Relaxed structures: Fm-3m TiN(100) on I4/mmm MoSi2(101)

12 cells of TiN(100) on 8 of MoSi2(101), with [011] along [11-1]; the film is strained by +0.6% and −0.1% in the plane and +0.1% along its normal. The learned potential PET-MAD placed the film on the substrate, for up to three pairs of terminations. DFT then relaxed up to 6 Å on each side of the interface, with the rest of the substrate held and the rest of the film rigid, and the same atoms of each slab alone.

The interface (32 Mo, 72 N, 64 Si and 72 Ti atoms), relaxed in r2SCAN+rVV10:
240
Lattice="-3.1979 8.4462 0 -11.1927 -4.2231 0 0 0 38.4" pbc="T T F"
Si -9.593 -1.147 7.586
Si -6.395 -1.147 7.586
Si -3.197 -1.147 7.586
Si -11.192 3.076 7.586
Si -7.994 3.076 7.586
Si -4.796 3.076 7.586
Si -1.598 3.076 7.586
Si -3.197 7.299 7.586
Mo -9.592 -3.581 8.482
Mo -11.191 0.642 8.482
Mo -7.993 0.642 8.482
Mo -4.795 0.642 8.482
Mo -1.597 0.642 8.482
Mo -9.592 4.865 8.482
Mo -6.394 4.865 8.482
Mo -3.196 4.865 8.482
Si -11.191 -1.813 9.389
Si -7.993 -1.813 9.389
Si -12.79 2.41 9.389
Si -9.592 2.41 9.389
Si -6.394 2.41 9.389
Si -3.196 2.41 9.389
Si -7.993 6.633 9.389
Si -4.795 6.633 9.389
Si -11.192 -4.218 10.362
Si -12.791 0.005 10.362
Si -9.593 0.005 10.362
Si -6.396 0.005 10.362
Si -3.198 0.005 10.362
Si -11.192 4.228 10.362
Si -7.994 4.228 10.362
Si -4.796 4.228 10.362
Mo -9.594 -2.428 11.383
Mo -11.193 1.795 11.383
Mo -7.995 1.795 11.383
Mo -4.797 1.795 11.383
Mo -1.599 1.795 11.383
Mo -9.594 6.018 11.383
Mo -6.396 6.018 11.383
Mo -3.198 6.018 11.383
Si -11.193 -0.625 12.354
Si -7.995 -0.625 12.354
Si -4.797 -0.625 12.354
Si -12.792 3.598 12.354
Si -9.594 3.598 12.354
Si -6.396 3.598 12.354
Si -3.198 3.598 12.354
Si -4.797 7.821 12.354
Si -11.193 -3.025 13.348
Si -12.794 1.198 13.343
Si -9.597 1.197 13.344
Si -6.393 1.198 13.338
Si -3.195 1.197 13.34
Si -11.195 5.422 13.339
Si -7.992 5.42 13.34
Si -4.793 5.42 13.344
Mo -9.597 -1.222 14.31
Mo -6.392 -1.224 14.308
Mo -11.194 3.002 14.314
Mo -7.994 2.998 14.301
Mo -4.789 2.998 14.309
Mo -1.599 3.003 14.314
Mo -6.394 7.222 14.305
Mo -3.195 7.223 14.311
Si -11.21 0.573 15.331
Si -7.979 0.577 15.322
Si -4.788 0.575 15.321
Si -1.603 0.574 15.331
Si -12.778 4.81 15.33
Si -9.597 4.795 15.317
Si -6.381 4.797 15.326
Si -3.182 4.81 15.342
Si -11.212 -1.814 16.325
Si -7.997 -1.826 16.287
Si -12.793 2.402 16.317
Si -9.577 2.396 16.29
Si -6.397 2.4 16.28
Si -3.145 2.403 16.309
Si -7.952 6.611 16.291
Si -4.795 6.62 16.3
Mo -9.558 -0.05 17.212
Mo -3.185 -0.073 17.236
Mo -6.369 -0.046 17.231
Mo -7.97 4.146 17.204
Mo -14.357 4.203 17.217
Mo -4.763 4.194 17.224
Mo -11.174 4.183 17.259
Mo -1.594 4.199 17.283
Si -4.79 1.723 17.999
Si -9.568 5.91 18.011
Si -11.156 1.655 18.09
Si -3.297 6.071 18.232
Si -9.665 -2.413 18.263
Si -1.593 1.511 18.342
Si -8.026 1.728 18.277
Si -6.43 5.817 18.313
Ti -9.175 -0.171 19.978
Ti -14.037 4.262 19.998
N -10.023 -2.157 20.166
N -8.307 1.75 20.209
Ti -7.48 3.726 20.225
N -6.566 5.653 20.247
N -3.764 6.613 20.196
Ti -5.376 -1.9 20.322
Ti -12.03 -1.148 20.342
Ti -2.607 -0.815 20.276
Ti -6.309 0.845 20.346
N -1.612 1.071 20.267
Ti -3.613 1.934 20.327
Ti -4.581 4.646 20.282
Ti -8.03 -3.026 20.362
N -7.309 -1.041 20.399
N -4.46 -0.024 20.382
N -11.071 0.68 20.378
Ti -12.964 1.521 20.388
Ti -10.307 2.688 20.362
N -5.574 2.82 20.389
N -12.2 3.498 20.39
N -2.721 3.837 20.392
N -9.374 4.549 20.392
N -10.903 -4.058 22.356
N -8.105 -3 22.412
Ti -10.033 -2.128 22.392
N -5.316 -1.936 22.398
N -11.967 -1.241 22.392
Ti -7.293 -1.039 22.422
N -2.507 -0.879 22.361
N -9.176 -0.187 22.389
Ti -4.435 -0.008 22.435
Ti -11.048 0.679 22.43
N -6.374 0.869 22.407
Ti -1.586 1.028 22.376
N -13.028 1.569 22.42
Ti -8.298 1.74 22.416
N -3.575 1.922 22.402
N -10.241 2.637 22.408
Ti -5.539 2.821 22.422
Ti -12.207 3.534 22.442
N -7.45 3.695 22.374
Ti -2.717 3.858 22.45
Ti -9.349 4.577 22.429
N -4.64 4.742 22.376
Ti -6.549 5.624 22.398
Ti -3.777 6.684 22.391
Ti -10.902 -4.061 24.519
Ti -8.113 -2.999 24.502
N -10.043 -2.118 24.52
Ti -5.308 -1.938 24.512
Ti -11.974 -1.245 24.491
N -7.248 -1.059 24.547
Ti -2.513 -0.885 24.484
Ti -9.176 -0.182 24.533
N -11.098 0.693 24.546
Ti -6.376 0.87 24.506
N -1.636 1.043 24.516
Ti -13.04 1.573 24.5
N -8.308 1.754 24.53
Ti -3.571 1.926 24.511
Ti -10.247 2.633 24.502
N -5.514 2.816 24.542
Ti -7.453 3.696 24.508
N -9.37 4.57 24.549
Ti -4.635 4.748 24.501
N -6.569 5.622 24.524
N -3.78 6.684 24.521
N -4.44 -0.005 24.55
N -12.179 3.513 24.551
N -2.711 3.862 24.554
N -10.904 -4.054 26.619
N -8.106 -2.998 26.619
Ti -10.04 -2.118 26.648
N -5.308 -1.943 26.619
N -11.97 -1.239 26.619
Ti -7.242 -1.062 26.648
N -2.51 -0.887 26.619
N -9.172 -0.183 26.619
Ti -4.444 -0.007 26.648
Ti -11.106 0.697 26.648
N -6.374 0.873 26.619
Ti -1.646 1.049 26.648
N -13.036 1.577 26.619
Ti -8.308 1.753 26.648
N -3.576 1.929 26.619
N -10.238 2.632 26.619
Ti -5.51 2.809 26.648
Ti -12.172 3.513 26.648
N -7.44 3.688 26.619
Ti -2.712 3.865 26.648
Ti -9.374 4.568 26.648
N -4.642 4.744 26.619
Ti -6.576 5.624 26.648
Ti -3.778 6.68 26.648
Ti -10.906 -4.056 28.727
Ti -8.108 -3 28.727
N -10.039 -2.119 28.746
Ti -5.31 -1.944 28.727
Ti -11.972 -1.24 28.727
N -7.24 -1.064 28.746
Ti -2.512 -0.888 28.727
Ti -9.174 -0.184 28.727
N -4.442 -0.008 28.746
N -11.105 0.696 28.746
Ti -6.376 0.871 28.727
N -1.644 1.048 28.746
Ti -13.038 1.575 28.727
N -8.306 1.752 28.746
Ti -3.578 1.927 28.727
Ti -10.24 2.631 28.727
N -5.508 2.808 28.746
N -12.17 3.511 28.746
Ti -7.442 3.687 28.727
N -2.71 3.863 28.746
N -9.372 4.567 28.746
Ti -4.644 4.743 28.727
N -6.574 5.623 28.746
N -3.776 6.679 28.746
Ti -10.038 -2.12 30.725
Ti -7.24 -1.065 30.725
Ti -4.441 -0.009 30.725
Ti -11.104 0.695 30.725
Ti -1.643 1.047 30.725
Ti -8.306 1.751 30.725
Ti -5.508 2.807 30.725
Ti -12.17 3.51 30.725
Ti -2.709 3.862 30.725
Ti -9.372 4.566 30.725
Ti -6.573 5.622 30.725
Ti -3.775 6.678 30.725
N -10.902 -4.054 30.904
N -8.104 -2.998 30.904
N -5.306 -1.942 30.904
N -11.969 -1.238 30.904
N -2.508 -0.886 30.904
N -9.17 -0.182 30.904
N -6.372 0.874 30.904
N -13.034 1.577 30.904
N -3.574 1.929 30.904
N -10.236 2.633 30.904
N -7.438 3.689 30.904
N -4.64 4.745 30.904

The strained slab of Fm-3m TiN(100) alone (72 N and 72 Ti atoms), relaxed in r2SCAN+rVV10:
144
Lattice="-3.1979 8.4462 0 -11.1927 -4.2231 0 0 0 24" pbc="T T F"
N -9.949 -2.024 6.682
N -7.151 -0.968 6.682
N -4.353 0.087 6.683
N -11.015 0.791 6.683
N -1.555 1.143 6.683
N -8.217 1.847 6.682
N -5.419 2.903 6.682
N -12.081 3.606 6.682
N -2.621 3.959 6.682
N -9.283 4.662 6.682
N -6.485 5.718 6.682
N -3.687 6.774 6.682
Ti -10.816 -3.959 6.852
Ti -8.017 -2.904 6.852
Ti -5.219 -1.848 6.852
Ti -11.882 -1.144 6.852
Ti -2.421 -0.793 6.852
Ti -9.083 -0.089 6.852
Ti -6.285 0.967 6.852
Ti -12.948 1.671 6.852
Ti -3.487 2.023 6.852
Ti -10.149 2.727 6.852
Ti -7.351 3.783 6.852
Ti -4.553 4.838 6.852
N -10.815 -3.96 8.826
N -8.017 -2.904 8.825
N -5.219 -1.848 8.825
N -11.881 -1.144 8.825
N -2.421 -0.792 8.825
N -9.083 -0.089 8.825
N -6.285 0.967 8.825
N -12.947 1.671 8.825
N -3.487 2.023 8.825
N -10.149 2.727 8.825
N -7.351 3.783 8.825
N -4.553 4.838 8.825
Ti -9.949 -2.024 8.86
Ti -7.151 -0.968 8.86
Ti -4.353 0.088 8.86
Ti -11.015 0.791 8.86
Ti -1.555 1.143 8.86
Ti -8.217 1.847 8.86
Ti -5.419 2.903 8.86
Ti -12.081 3.607 8.86
Ti -2.62 3.959 8.86
Ti -9.283 4.662 8.86
Ti -6.485 5.718 8.86
Ti -3.687 6.774 8.86
Ti -10.815 -3.959 10.915
Ti -8.017 -2.904 10.914
Ti -5.219 -1.848 10.915
Ti -11.881 -1.144 10.915
Ti -2.421 -0.792 10.915
Ti -9.083 -0.089 10.915
Ti -6.285 0.967 10.915
Ti -12.947 1.671 10.915
Ti -3.487 2.023 10.915
Ti -10.148 2.727 10.915
Ti -7.351 3.783 10.915
Ti -4.553 4.838 10.915
N -9.949 -2.024 10.971
N -7.151 -0.968 10.971
N -4.353 0.088 10.971
N -11.015 0.792 10.971
N -1.554 1.143 10.971
N -8.217 1.847 10.971
N -5.419 2.903 10.971
N -12.081 3.607 10.971
N -2.621 3.959 10.971
N -9.283 4.663 10.971
N -6.485 5.719 10.971
N -3.687 6.774 10.971
N -10.814 -3.959 13.043
N -8.016 -2.904 13.043
N -5.218 -1.848 13.043
N -11.88 -1.144 13.043
N -2.419 -0.792 13.043
N -9.082 -0.088 13.043
N -6.284 0.968 13.043
N -12.946 1.671 13.043
N -3.485 2.023 13.043
N -10.148 2.727 13.043
N -7.349 3.783 13.043
N -4.551 4.839 13.043
Ti -9.95 -2.023 13.073
Ti -7.152 -0.968 13.073
Ti -4.354 0.088 13.073
Ti -11.016 0.792 13.073
Ti -1.556 1.144 13.073
Ti -8.218 1.848 13.073
Ti -5.42 2.904 13.073
Ti -12.082 3.607 13.073
Ti -2.622 3.959 13.073
Ti -9.284 4.663 13.073
Ti -6.486 5.719 13.073
Ti -3.688 6.775 13.073
Ti -10.816 -3.961 15.151
Ti -8.018 -2.905 15.151
N -9.948 -2.025 15.171
Ti -5.22 -1.849 15.151
Ti -11.882 -1.145 15.151
N -7.15 -0.969 15.171
Ti -2.421 -0.793 15.151
Ti -9.084 -0.09 15.151
N -4.352 0.087 15.171
N -11.014 0.791 15.171
Ti -6.285 0.966 15.151
N -1.554 1.143 15.171
Ti -12.948 1.67 15.151
N -8.216 1.847 15.171
Ti -3.487 2.022 15.151
Ti -10.15 2.726 15.151
N -5.418 2.902 15.171
N -12.08 3.606 15.171
Ti -7.351 3.782 15.151
N -2.62 3.958 15.171
N -9.282 4.662 15.171
Ti -4.553 4.837 15.151
N -6.484 5.718 15.171
N -3.686 6.773 15.171
Ti -9.947 -2.026 17.149
Ti -7.149 -0.97 17.149
Ti -4.351 0.086 17.149
Ti -11.014 0.79 17.149
Ti -1.553 1.142 17.149
Ti -8.215 1.846 17.149
Ti -5.417 2.901 17.149
Ti -12.079 3.605 17.149
Ti -2.619 3.957 17.149
Ti -9.281 4.661 17.149
Ti -6.483 5.717 17.149
Ti -3.685 6.773 17.149
N -10.812 -3.959 17.329
N -8.014 -2.903 17.329
N -5.216 -1.847 17.329
N -11.878 -1.143 17.329
N -2.418 -0.791 17.329
N -9.08 -0.088 17.329
N -6.282 0.968 17.329
N -12.944 1.672 17.329
N -3.484 2.024 17.329
N -10.146 2.728 17.329
N -7.348 3.784 17.329
N -4.55 4.839 17.329
